Relaxed structures from a DFT study of an O vacancy near the interface of nitrided SiO2 on Si(001)

They can include metastable forms and reference structures, such as a clean host or a free molecule. Learned potentials proposed many of the starting structures, and made any amorphous part.

A reaction's end (H7N9O78Si169), relaxed in r2SCAN:
263
Lattice="12.1738 0 0 0 12.1738 0 0.1774 0.0424 29.7856" pbc="T T T"
O 0.745 5.774 0.127
O 4.862 9.848 0.166
O 7.214 2.595 0.3
Si 10.698 11.721 0.328
Si 1.611 0.293 0.359
Si 4.032 5.386 0.548
Si 8.764 3.049 0.55
O 1.286 3.415 0.639
Si 10.767 7.886 0.58
Si 6.361 10.363 0.606
Si 5.781 1.916 0.659
Si 8.485 7.002 0.715
Si 3.416 9.282 0.722
Si 0.072 6.348 1.552
Si 9.792 1.261 1.728
Si 1.411 2.212 1.743
Si 10.944 9.877 1.804
Si 4.854 3.667 1.897
Si 8.612 4.97 1.874
Si 3.756 7.293 1.874
Si 7.349 8.645 1.903
Si 6.105 0.039 1.995
Si 2.418 10.943 1.962
Si 11.643 1.845 3.097
Si 10.558 5.448 3.085
Si 1.837 6.76 3.121
Si 8.027 0.62 3.213
Si 3.08 2.973 3.247
Si 6.74 4.328 3.191
Si 5.557 7.921 3.242
Si 9.167 9.288 3.243
Si 0.595 10.307 3.244
Si 4.241 11.647 3.295
Si 9.858 7.333 4.447
Si 0.035 0.031 4.529
Si 7.381 2.48 4.529
Si 11.056 3.655 4.517
Si 2.431 4.887 4.483
Si 6.15 6.108 4.599
Si 1.254 8.512 4.586
Si 4.898 9.766 4.567
Si 3.702 1.251 4.687
Si 8.579 11.032 4.657
Si 5.577 1.866 5.948
Si 9.209 3.086 5.887
Si 0.663 4.282 5.91
Si 4.272 5.492 5.88
Si 8.028 6.726 5.87
Si 11.604 7.925 5.922
Si 3.088 9.141 5.929
Si 6.723 10.386 5.938
Si 1.837 0.627 5.954
Si 10.428 11.619 5.96
Si 6.144 0.03 7.309
Si 9.805 1.276 7.287
Si 1.26 2.475 7.296
Si 4.919 3.695 7.277
Si 8.604 4.911 7.264
Si 0.05 6.105 7.277
Si 3.695 7.307 7.277
Si 7.375 8.54 7.253
Si 11.023 9.762 7.29
Si 2.474 10.966 7.289
Si 7.986 0.64 8.642
Si 3.096 3.075 8.647
Si 6.754 4.317 8.625
Si 10.414 5.516 8.648
Si 1.873 6.713 8.649
Si 5.542 7.92 8.618
Si 9.183 9.157 8.634
Si 4.302 11.59 8.644
Si 11.616 1.874 8.662
Si 0.672 10.354 8.665
Si 0.071 0.03 9.998
Si 3.688 1.242 9.998
Si 7.363 2.475 9.975
Si 11.024 3.706 10.014
Si 2.508 4.907 10.025
Si 6.155 6.128 10.021
Si 9.79 7.339 10.012
Si 1.262 8.523 10.032
Si 4.908 9.744 9.985
Si 8.591 10.981 9.995
Si 5.524 1.863 11.318
Si 9.184 3.102 11.339
Si 6.744 10.364 11.32
Si 10.433 11.574 11.347
Si 1.883 0.629 11.388
Si 0.684 4.285 11.38
Si 4.33 5.549 11.403
Si 7.982 6.72 11.395
Si 11.598 7.941 11.397
Si 3.088 9.139 11.386
Si 9.84 1.265 12.629
Si 6.088 12.185 12.644
Si 4.977 3.693 12.699
Si 12.2 6.093 12.731
Si 7.371 8.572 12.715
Si 1.33 2.474 12.75
Si 8.569 4.879 12.772
Si 3.71 7.369 12.816
Si 11.02 9.779 12.775
Si 2.436 10.949 12.753
Si 7.962 0.672 13.867
Si 11.655 1.814 14.044
Si 3.198 3.119 14.084
Si 10.421 5.413 14.128
Si 1.804 6.732 14.111
Si 5.594 8.012 14.144
Si 9.175 9.186 14.102
Si 4.278 11.555 14.053
Si 6.74 4.277 14.151
Si 0.645 10.345 14.214
Si 8.531 11.134 15.313
Si 3.778 1.24 15.38
Si 7.412 2.372 15.38
Si 2.539 4.948 15.443
Si 9.805 7.287 15.377
Si 12.198 0.047 15.528
Si 11.067 3.565 15.496
Si 6.121 6.126 15.495
Si 1.237 8.493 15.6
Si 4.976 9.854 15.554
Si 5.766 1.27 16.642
Si 1.892 0.891 16.723
Si 9.382 2.413 16.682
Si 0.895 3.858 16.748
Si 4.098 6.24 16.72
Si 7.934 6.973 16.71
Si 6.624 11.206 16.711
Si 10.126 12.171 16.699
Si 3.311 8.676 16.794
Si 11.408 8.046 16.89
O 7.273 8.494 17.019
H 10.812 9.409 16.961
O 1.435 2.385 17.277
H 1.853 6.748 17.747
O 2.369 12.066 17.944
H 5.58 1.822 18.01
O 9.034 3.202 18.123
O 0.623 4.784 18.059
O 4.187 5.558 18.22
N 9.977 11.324 18.246
H 1.862 7.21 18.328
N 3.053 9.375 18.438
O 0.435 10.417 18.367
N 7.189 10.781 18.379
Si 7.061 9.076 18.533
Si 1.992 10.711 18.762
Si 8.405 6.65 19.006
O 5.592 8.654 19.044
Si 8.489 11.644 19.105
Si 11.22 10.549 19.202
O 8.202 1.071 19.292
Si 11.171 7.429 19.263
O 8.154 8.246 19.416
Si 8.379 2.675 19.514
O 7.127 5.816 19.517
Si 0.805 5.175 19.616
N 9.931 6.16 19.679
Si 4.116 8.759 19.675
Si 3.785 5.688 19.782
O 0.362 6.733 19.839
O 6.896 3.262 19.87
O 2.34 5 20.086
N 10.971 8.995 20.052
O 3.7 7.264 20.16
O 11.873 4.297 20.405
O 1.999 10.994 20.356
O 11.367 11.673 20.387
Si 6.527 4.709 20.516
O 4.927 4.901 20.622
O 8.782 11.133 20.621
Si 10.338 4.773 20.736
N 9.375 3.273 20.813
O 4.135 9.732 20.974
Si 10.115 11.655 21.423
Si 2.931 10.615 21.62
Si 10.756 8.997 21.792
O 7.31 4.971 21.914
O 9.854 0.878 22.096
Si 9.309 2.371 22.321
O 10.423 5.333 22.279
O 9.452 8.166 22.25
O 3.42 12.001 22.29
O 10.506 10.478 22.432
O 12.066 8.462 22.584
O 2.186 9.715 22.727
O 7.843 2.201 23.032
O 5.815 0.504 23.081
O 10.372 2.993 23.355
Si 7.038 5.631 23.364
O 5.439 5.528 23.455
O 7.433 7.195 23.513
Si 4.271 0.346 23.55
O 0.403 4.452 23.608
Si 10.966 4.479 23.553
Si 0.973 9.12 23.599
Si 8.747 8.136 23.719
Si 6.968 1.206 23.985
O 2.893 5.233 23.986
O 3.839 1.805 24.145
O 8.4 9.62 24.303
O 7.785 4.761 24.511
O 0.385 10.294 24.535
O 7.891 0.038 24.566
Si 4.364 5.436 24.627
O 1.459 7.939 24.59
Si 1.565 4.646 24.704
H 9.647 7.485 24.664
O 4.103 11.42 24.729
O 10.362 5.015 24.948
Si 8.732 10.974 25.146
O 10.283 11.444 25.065
O 6.174 1.95 25.23
Si 4.622 2.471 25.432
O 1.864 3.301 25.541
O 4.662 4.094 25.488
O 4.505 6.798 25.488
Si 8.945 4.623 25.642
Si 11.665 10.92 25.714
O 1.115 5.669 25.847
Si 0.908 7.241 25.944
O 5.329 9.407 25.857
Si 4.33 10.669 26.127
O 9.014 3.123 26.25
O 11.507 7.444 26.199
Si 5.248 7.882 26.441
O 0.348 12.058 26.473
O 2.957 10.021 26.714
O 8.372 10.746 26.704
O 8.659 5.635 26.847
O 6.731 7.392 26.776
N 3.763 2.055 26.89
O 11.261 9.878 26.876
Si 2.277 2.939 27.067
O 1.688 7.79 27.234
O 9.219 8.179 27.224
O 4.844 11.757 27.232
Si 10.814 8.4 27.297
O 10.785 1.484 27.463
Si 8.13 7.015 27.47
Si 9.379 2.255 27.578
Si 12.234 0.844 27.749
O 1.142 2.025 27.726
O 4.289 7.977 27.748
Si 2.857 8.753 27.73
H 7.256 1.326 27.786
N 8.223 1.033 27.852
Si 4.203 0.854 28.037
O 2.328 4.25 28.044
Si 8.442 11.535 28.117
O 9.531 3.306 28.823
O 11.341 8.097 28.782
O 9.863 11.319 28.892
O 2.942 0.419 28.96
O 5.343 1.483 29
O 7.92 6.815 29.046
O 7.294 10.837 29.019
H 5.116 5.63 29.172
O 2.555 9.194 29.241
N 0.208 0.108 29.333
Si 2.089 4.704 29.601

A reaction's end (H7N9O78Si169), relaxed in r2SCAN:
263
Lattice="12.1738 0 0 0 12.1738 0 0.1774 0.0424 29.7856" pbc="T T T"
O 0.747 5.762 0.129
O 4.858 9.845 0.164
O 7.215 2.585 0.304
Si 10.693 11.719 0.334
Si 1.613 0.284 0.371
Si 4.035 5.377 0.55
Si 8.763 3.044 0.554
O 1.292 3.404 0.64
Si 10.764 7.869 0.604
Si 6.356 10.364 0.607
Si 5.781 1.91 0.667
Si 8.485 6.987 0.736
Si 3.412 9.276 0.718
Si 0.076 6.329 1.558
Si 9.791 1.256 1.734
Si 1.413 2.204 1.748
Si 10.941 9.871 1.805
Si 4.853 3.66 1.903
Si 8.609 4.955 1.887
Si 3.755 7.287 1.869
Si 7.345 8.642 1.9
Si 6.101 0.033 2.003
Si 2.419 10.931 1.967
Si 11.643 1.837 3.099
Si 10.559 5.43 3.086
Si 1.839 6.748 3.12
Si 8.025 0.613 3.216
Si 6.736 4.318 3.198
Si 5.554 7.916 3.238
Si 9.164 9.282 3.239
Si 0.593 10.297 3.242
Si 3.079 2.965 3.252
Si 4.239 11.638 3.302
Si 9.855 7.321 4.433
Si 0.035 0.02 4.526
Si 7.376 2.47 4.533
Si 11.054 3.642 4.521
Si 2.428 4.879 4.485
Si 6.145 6.104 4.596
Si 1.25 8.5 4.581
Si 4.898 9.755 4.568
Si 3.7 1.241 4.691
Si 8.578 11.023 4.656
Si 9.205 3.076 5.887
Si 0.658 4.273 5.911
Si 4.268 5.485 5.878
Si 8.026 6.723 5.858
Si 11.598 7.907 5.907
Si 3.085 9.129 5.923
Si 6.725 10.375 5.938
Si 1.833 0.616 5.953
Si 5.574 1.856 5.951
Si 10.429 11.607 5.954
Si 8.603 4.913 7.249
Si 6.145 0.017 7.307
Si 9.803 1.263 7.279
Si 1.254 2.465 7.291
Si 4.915 3.689 7.274
Si 12.215 6.097 7.274
Si 3.689 7.298 7.274
Si 7.376 8.529 7.253
Si 11.013 9.739 7.271
Si 2.47 10.95 7.282
Si 7.992 0.619 8.636
Si 3.087 3.067 8.639
Si 6.758 4.322 8.605
Si 10.402 5.517 8.645
Si 1.866 6.702 8.644
Si 5.537 7.912 8.612
Si 9.186 9.143 8.635
Si 0.659 10.319 8.638
Si 4.301 11.575 8.633
Si 11.608 1.868 8.656
Si 7.384 2.479 9.935
Si 12.215 12.163 9.95
Si 3.681 1.227 9.976
Si 11.017 3.709 10.005
Si 2.5 4.897 10.02
Si 6.152 6.123 10.013
Si 9.788 7.332 10.028
Si 1.256 8.508 10.029
Si 4.903 9.732 9.982
Si 8.586 10.958 10.003
Si 1.85 0.565 11.316
Si 5.544 1.877 11.25
Si 9.182 3.105 11.33
Si 6.731 10.345 11.328
Si 10.431 11.555 11.347
Si 0.673 4.283 11.375
Si 4.325 5.538 11.39
Si 7.963 6.73 11.4
Si 11.608 7.921 11.414
Si 3.083 9.122 11.38
Si 6.103 0.05 12.581
Si 9.84 1.262 12.614
Si 1.275 2.39 12.647
Si 4.987 3.67 12.657
Si 2.423 10.935 12.734
Si 8.561 4.888 12.757
Si 12.227 6.086 12.774
Si 3.711 7.354 12.808
Si 7.331 8.559 12.761
Si 11.022 9.762 12.784
Si 7.957 0.688 13.841
Si 3.163 2.949 13.904
Si 11.649 1.798 14.036
Si 4.287 11.629 13.955
Si 6.726 4.299 14.133
Si 10.401 5.43 14.128
Si 9.161 9.187 14.105
Si 1.876 6.681 14.158
Si 5.526 8.018 14.204
Si 0.658 10.308 14.227
Si 7.396 2.393 15.347
Si 2.495 4.669 15.25
Si 8.547 11.16 15.29
Si 3.745 1.224 15.37
Si 9.768 7.295 15.399
Si 12.203 0.031 15.531
Si 11.02 3.564 15.473
Si 6.039 6.089 15.54
Si 4.992 10.02 15.464
Si 1.297 8.463 15.646
Si 5.749 1.315 16.606
Si 1.856 0.928 16.747
Si 9.35 2.422 16.664
Si 0.852 3.856 16.678
Si 4.036 5.523 16.732
Si 7.87 6.986 16.735
Si 6.648 11.275 16.675
Si 10.127 12.192 16.687
Si 3.307 9.12 16.812
Si 11.416 8.073 16.88
H 10.882 9.464 16.906
H 3.053 6.588 17.015
O 7.203 8.511 17.023
H 4.238 8.007 17.053
O 1.355 2.406 17.28
O 0.754 4.913 17.919
H 5.567 1.877 17.972
O 2.319 0.052 18.057
O 9.017 3.238 18.096
N 9.969 11.362 18.239
O 4.302 4.945 18.253
N 7.195 10.842 18.337
O 0.432 10.513 18.401
Si 7.051 9.142 18.527
N 3.052 9.61 18.48
Si 1.957 10.867 18.866
Si 8.41 6.719 19.023
O 5.608 8.798 19.128
Si 8.48 11.696 19.091
Si 11.2 7.487 19.231
Si 11.205 10.602 19.211
O 8.194 1.123 19.289
O 8.175 8.325 19.389
Si 8.377 2.727 19.5
Si 0.849 5.237 19.502
O 7.142 5.905 19.595
Si 4.074 8.754 19.596
Si 3.827 5.548 19.695
N 9.953 6.228 19.661
O 0.437 6.803 19.707
O 3.719 7.17 19.724
O 6.907 3.334 19.877
N 10.978 9.037 20.049
O 2.344 4.985 20.059
O 11.882 4.353 20.242
O 11.334 11.726 20.395
O 1.951 11.059 20.468
Si 6.549 4.767 20.565
O 8.758 11.17 20.607
Si 10.374 4.814 20.68
O 4.952 4.979 20.718
N 9.395 3.319 20.787
O 3.978 9.527 21.022
Si 10.082 11.69 21.426
Si 2.904 10.555 21.674
Si 10.731 9.027 21.784
O 7.344 4.992 21.963
O 9.816 0.913 22.094
O 10.511 5.355 22.224
O 9.415 8.203 22.236
Si 9.303 2.42 22.302
O 3.513 11.91 22.305
O 10.481 10.508 22.428
O 12.026 8.47 22.587
O 2.142 9.726 22.815
O 7.841 2.26 23.027
O 5.861 0.512 23.083
O 10.375 3.028 23.331
Si 7.047 5.651 23.408
Si 10.992 4.503 23.521
O 5.449 5.542 23.49
Si 4.327 0.306 23.562
O 0.425 4.44 23.606
O 7.44 7.215 23.56
Si 0.922 9.091 23.635
Si 8.743 8.178 23.722
Si 6.995 1.244 23.985
O 2.89 5.245 24.014
O 3.857 1.758 24.152
O 8.381 9.661 24.299
O 7.936 0.094 24.57
O 7.784 4.78 24.558
Si 4.364 5.431 24.65
O 1.407 7.882 24.59
O 0.34 10.24 24.593
Si 1.567 4.638 24.721
H 9.678 7.556 24.654
O 4.183 11.389 24.75
O 10.369 5.056 24.903
O 10.285 11.45 25.103
O 6.188 1.964 25.235
Si 8.728 11.002 25.156
Si 4.625 2.453 25.434
O 1.878 3.287 25.544
O 4.652 4.075 25.491
O 4.496 6.785 25.524
Si 8.983 4.641 25.644
Si 11.65 10.908 25.764
O 1.078 5.637 25.872
O 5.367 9.377 25.911
Si 0.879 7.212 25.965
O 9.071 3.14 26.244
O 11.484 7.439 26.231
Si 4.365 10.642 26.154
Si 5.255 7.851 26.481
O 0.356 12.043 26.499
O 2.977 9.994 26.709
O 8.347 10.764 26.707
O 6.729 7.328 26.808
N 3.77 2.034 26.894
O 8.729 5.645 26.864
O 11.242 9.88 26.935
Si 2.289 2.926 27.072
O 1.686 7.773 27.233
O 9.197 8.195 27.261
Si 10.796 8.396 27.331
O 4.853 11.737 27.262
O 10.797 1.483 27.479
Si 8.142 6.997 27.495
Si 9.396 2.265 27.579
O 1.151 2.018 27.735
Si 2.856 8.734 27.734
Si 12.243 0.84 27.766
N 8.228 1.052 27.84
H 7.263 1.351 27.761
O 4.285 7.952 27.78
Si 4.205 0.84 28.049
O 2.342 4.239 28.047
Si 8.433 11.553 28.12
O 9.534 3.31 28.83
O 11.333 8.066 28.804
O 9.852 11.334 28.898
O 2.941 0.408 28.97
O 5.339 1.48 29.011
O 7.286 10.86 29.026
O 7.93 6.779 29.068
H 5.122 5.615 29.176
O 2.547 9.192 29.24
N 0.208 0.104 29.349
Si 2.094 4.694 29.602

A reaction's end (H7N9O78Si169), relaxed in r2SCAN:
263
Lattice="12.1738 0 0 0 12.1738 0 0.1774 0.0424 29.7856" pbc="T T T"
O 0.738 5.774 0.125
O 4.852 9.85 0.17
O 7.209 2.592 0.302
Si 10.688 11.718 0.326
Si 1.606 0.291 0.357
Si 4.024 5.384 0.547
Si 8.758 3.046 0.555
O 1.273 3.416 0.644
Si 10.753 7.878 0.586
Si 6.352 10.363 0.609
Si 5.774 1.915 0.659
Si 8.471 7.003 0.728
Si 3.404 9.286 0.724
Si 0.065 6.343 1.552
Si 9.786 1.257 1.73
Si 1.404 2.208 1.742
Si 10.936 9.873 1.801
Si 4.848 3.665 1.897
Si 8.603 4.966 1.877
Si 3.747 7.293 1.869
Si 7.34 8.648 1.912
Si 6.098 0.039 1.996
Si 2.411 10.945 1.966
Si 11.638 1.839 3.097
Si 10.551 5.442 3.084
Si 1.83 6.756 3.119
Si 8.021 0.617 3.213
Si 3.073 2.969 3.246
Si 6.732 4.324 3.192
Si 5.546 7.919 3.242
Si 9.162 9.286 3.245
Si 0.587 10.304 3.241
Si 4.235 11.646 3.297
Si 9.852 7.328 4.444
Si 0.029 0.026 4.529
Si 7.375 2.476 4.529
Si 11.05 3.65 4.516
Si 2.424 4.883 4.481
Si 6.142 6.105 4.597
Si 1.247 8.508 4.583
Si 4.89 9.764 4.567
Si 3.697 1.249 4.688
Si 8.574 11.03 4.657
Si 5.572 1.862 5.948
Si 9.204 3.08 5.886
Si 0.657 4.277 5.908
Si 4.265 5.487 5.878
Si 8.021 6.722 5.867
Si 11.598 7.92 5.918
Si 3.081 9.137 5.926
Si 6.717 10.383 5.935
Si 1.831 0.622 5.951
Si 10.424 11.615 5.959
Si 7.37 8.537 7.248
Si 6.141 0.026 7.307
Si 9.801 1.27 7.285
Si 1.255 2.47 7.293
Si 4.914 3.69 7.276
Si 8.598 4.906 7.26
Si 0.044 6.1 7.273
Si 3.69 7.303 7.272
Si 11.017 9.756 7.285
Si 2.469 10.961 7.285
Si 7.985 0.632 8.64
Si 3.091 3.068 8.644
Si 6.751 4.308 8.622
Si 10.407 5.512 8.643
Si 1.868 6.708 8.642
Si 5.538 7.915 8.612
Si 9.176 9.154 8.629
Si 4.299 11.584 8.638
Si 11.612 1.868 8.66
Si 0.667 10.345 8.658
Si 0.066 0.019 9.99
Si 3.685 1.233 9.993
Si 7.362 2.465 9.972
Si 11.018 3.702 10.008
Si 2.502 4.902 10.018
Si 6.153 6.122 10.014
Si 9.78 7.335 10.004
Si 1.259 8.517 10.026
Si 4.907 9.738 9.978
Si 8.589 10.975 9.998
Si 5.525 1.846 11.312
Si 9.181 3.099 11.337
Si 6.739 10.352 11.32
Si 10.434 11.57 11.348
Si 1.879 0.612 11.377
Si 0.677 4.281 11.37
Si 4.329 5.54 11.391
Si 7.977 6.713 11.393
Si 11.588 7.939 11.382
Si 3.088 9.131 11.377
Si 9.845 1.266 12.628
Si 6.085 12.169 12.647
Si 1.325 2.46 12.728
Si 4.984 3.682 12.68
Si 12.18 6.092 12.714
Si 7.362 8.56 12.719
Si 2.437 10.936 12.749
Si 8.566 4.874 12.772
Si 3.711 7.358 12.801
Si 11.021 9.771 12.771
Si 7.963 0.668 13.856
Si 11.662 1.819 14.044
Si 3.202 3.088 14.042
Si 6.733 4.273 14.147
Si 10.415 5.413 14.132
Si 1.793 6.728 14.071
Si 9.172 9.18 14.094
Si 4.277 11.526 14.062
Si 5.586 7.991 14.152
Si 0.65 10.33 14.212
Si 8.539 11.13 15.298
Si 3.785 1.229 15.365
Si 7.412 2.366 15.369
Si 2.501 4.914 15.357
Si 9.788 7.287 15.381
Si 12.213 0.043 15.515
Si 11.074 3.57 15.507
Si 6.088 6.101 15.511
Si 1.243 8.464 15.593
Si 4.964 9.817 15.577
Si 5.771 1.26 16.63
Si 1.907 0.889 16.713
Si 9.383 2.415 16.667
Si 0.921 3.859 16.74
Si 3.995 6.153 16.701
Si 7.921 6.965 16.729
Si 6.636 11.2 16.698
Si 10.143 12.171 16.679
Si 3.279 8.627 16.83
Si 11.419 8.052 16.866
H 10.855 9.429 16.912
O 7.25 8.48 17.056
O 1.446 2.38 17.267
O 2.401 12.068 17.931
H 5.586 1.808 18.001
O 0.775 4.819 18.046
O 9.04 3.222 18.102
O 3.902 5.364 18.153
H 5.964 6.371 18.22
N 10.022 11.331 18.227
O 0.459 10.434 18.339
N 7.255 10.807 18.35
H 5.69 7.036 18.374
N 3.043 9.366 18.455
Si 7.096 9.115 18.558
Si 2.009 10.722 18.755
Si 8.498 6.663 19.023
Si 8.543 11.658 19.087
Si 11.271 7.467 19.226
O 5.622 8.867 19.15
Si 11.258 10.571 19.19
O 8.277 1.081 19.278
O 8.164 8.242 19.432
Si 8.421 2.683 19.503
Si 0.884 5.214 19.608
Si 3.788 5.638 19.747
O 7.399 5.693 19.664
N 10.048 6.211 19.654
O 0.508 6.8 19.72
Si 4.113 8.78 19.692
O 6.919 3.192 19.898
O 3.798 7.23 20.042
N 11.022 9.016 20.038
O 2.366 5.006 20.215
O 1.999 11.022 20.346
O 11.924 4.361 20.385
O 11.401 11.7 20.371
O 5.007 4.909 20.522
Si 6.596 4.641 20.561
O 8.826 11.14 20.604
Si 10.388 4.81 20.718
N 9.416 3.305 20.794
O 4.055 9.675 21.039
Si 10.152 11.675 21.41
Si 2.881 10.62 21.638
Si 10.756 9.006 21.771
O 7.263 4.845 22.019
O 9.886 0.902 22.075
O 9.421 8.209 22.205
Si 9.323 2.39 22.304
O 10.434 5.359 22.265
O 3.401 11.997 22.299
O 10.544 10.494 22.415
O 12.027 8.425 22.597
O 2.102 9.752 22.74
O 7.857 2.191 23.011
O 5.803 0.522 23.057
O 10.36 3.019 23.357
Si 7.003 5.618 23.41
Si 4.267 0.345 23.547
O 5.398 5.597 23.47
O 7.456 7.17 23.494
O 0.375 4.476 23.634
Si 10.941 4.509 23.556
Si 0.924 9.101 23.613
Si 8.748 8.143 23.688
Si 6.963 1.212 23.963
O 2.861 5.249 24.004
O 3.826 1.798 24.147
O 8.382 9.617 24.292
O 7.708 4.767 24.595
Si 4.33 5.453 24.643
H 9.678 7.512 24.616
O 1.446 7.92 24.587
O 0.33 10.25 24.568
O 7.866 12.206 24.554
Si 1.54 4.657 24.726
O 4.126 11.413 24.724
O 10.305 5.048 24.935
Si 8.704 10.97 25.142
O 10.255 11.445 25.073
O 6.17 1.961 25.209
Si 4.616 2.473 25.424
O 1.849 3.304 25.546
O 4.649 4.095 25.473
O 4.459 6.797 25.532
Si 8.917 4.628 25.67
Si 11.627 10.913 25.735
O 1.093 5.671 25.881
O 5.328 9.398 25.873
Si 0.894 7.247 25.954
Si 4.335 10.668 26.128
O 11.492 7.464 26.196
O 9.019 3.123 26.256
Si 5.23 7.877 26.466
O 0.33 12.049 26.474
O 2.955 10.03 26.712
O 8.342 10.745 26.701
O 6.709 7.362 26.782
N 3.761 2.056 26.886
O 8.663 5.626 26.895
O 11.218 9.889 26.91
Si 2.272 2.934 27.068
O 1.675 7.809 27.237
O 9.192 8.177 27.221
O 4.845 11.76 27.231
Si 10.786 8.399 27.304
O 10.78 1.481 27.469
Si 8.11 7.01 27.486
Si 9.375 2.251 27.584
O 1.141 2.013 27.724
Si 2.845 8.77 27.737
Si 12.228 0.838 27.751
N 8.214 1.032 27.848
H 7.248 1.327 27.771
O 4.277 7.992 27.775
Si 4.199 0.855 28.035
O 2.322 4.242 28.049
Si 8.426 11.533 28.115
O 9.528 3.3 28.829
O 11.315 8.075 28.782
O 9.847 11.322 28.893
O 2.938 0.415 28.958
O 5.336 1.486 29
O 7.282 10.835 29.02
O 7.893 6.834 29.064
H 5.105 5.624 29.169
O 2.538 9.215 29.246
N 0.201 0.102 29.334
Si 2.08 4.701 29.603
